Crystal record: NaLi3Be2TeS3 (Cm)

This crystal was built from Na2BeS2 (Ibam; itself a constructed crystal) by replacing 75% of the Na by Li in an ordered pattern, then replacing 25% of the S by Te in an ordered pattern.

Method
Structure relaxed by HSE06 in a DFT program. Relaxed separately: r2SCAN, the machine-learned potential PET-MAD-S 1.6 and r2SCAN+rVV10.

Computing times, on virtual CPUs of a shared AMD EPYC server
Method | k-points | One run
HSE06 | 4×4×4 | 1.7 min on 1 CPU
r2SCAN | 7×7×7 | 2.3 min on 1 CPU
r2SCAN+rVV10 | 7×7×7 | 71 s on 1 CPU
HISS | 3×3×3 | 47 s on 1 CPU
PET-MAD-S 1.6 | n/a | under 1 s on 1 CPU
One run is the wall time to compute the 10-atom cell from scratch, at fixed geometry with those k-points, plus any analysis of its bands, orbitals and charges, which differs between methods. Semilocal runs correct the energies, forces and stresses of HSE06 and HISS for a coarse k-mesh, and a single run's time leaves them out.

Spin-orbit coupling is left out of the properties listed below, though the crystal holds Te. The formation energy's elemental references include the S8 molecule.

Properties
Property | HSE06 | r2SCAN | PET-MAD-S 1.6 | r2SCAN+rVV10
Band gap (eV) | 4.04 | 3.68 | n/a | 3.64
Formation energy (eV/atom) | −1.123 | −1.171 | −1.195 | −1.191
Volume per atom (Å³) | 18.44 | 18.49 | 18.41 | 18.15
Harmonic-mean electron mass (m_e) | n/a | n/a | n/a | 0.764
Harmonic-mean hole mass (m_e) | n/a | 0.78 | n/a | 0.77

In HSE06 the gap is direct.

Stability
At 0 K, HSE06 finds it unstable, with imaginary vibration at the zone centre (down to 79i cm⁻¹).

Structure
The crystal is monoclinic (Cm). Its primitive cell in POSCAR format:
NaLi3Be2TeS3
1.0
-3.0188 5.2159 2.7543
3.0188 -5.2159 2.7543
3.305 5.3771 -2.7543
Be Li Na Te S
2 3 1 1 3
Direct
0.758 0.773 0.9994
0.2264 0.2414 0.9994
0.8925 0.6111 0.5036
0.1416 0.3488 0.4905
0.3228 0.748 0.0709
0.6434 0.1851 0.8285
0.6404 0.7077 0.3481
0.382 0.3712 0.7533
0.9031 0.2293 0.1324
0.0897 0.7844 0.8741